Relaxed crystal structures

LiSrPt (Pnma), relaxed in r2SCAN:
{"group": "Pnma", "cell": {"a": 7.396, "b": 4.276, "c": 8.544}, "sites": [["Sr", "4c", 0.0259, 0.25, 0.1862], ["Li", "4c", 0.1335, 0.25, 0.557], ["Pt", "4c", 0.2714, 0.25, 0.8882]]}

SrCaPt (Pnma), relaxed in PBEsol:
{"group": "Pnma", "cell": {"a": 7.904, "b": 4.538, "c": 9.156}, "sites": [["Sr", "4c", 0.0267, 0.25, 0.1709], ["Ca", "4c", 0.1433, 0.25, 0.5654], ["Pt", "4c", 0.2707, 0.25, 0.877]]}

SrYPt (Pnma), relaxed in r2SCAN:
{"group": "Pnma", "cell": {"a": 8.114, "b": 4.648, "c": 9.044}, "sites": [["Sr", "4c", 0.026, 0.25, 0.1711], ["Y", "4c", 0.1424, 0.25, 0.5692], ["Pt", "4c", 0.2908, 0.25, 0.8901]]}

NaSrPt (Pnma), relaxed in PBEsol:
{"group": "Pnma", "cell": {"a": 7.532, "b": 4.317, "c": 9.263}, "sites": [["Sr", "4c", 0.0516, 0.25, 0.1724], ["Na", "4c", 0.1269, 0.25, 0.5524], ["Pt", "4c", 0.2337, 0.25, 0.8614]]}
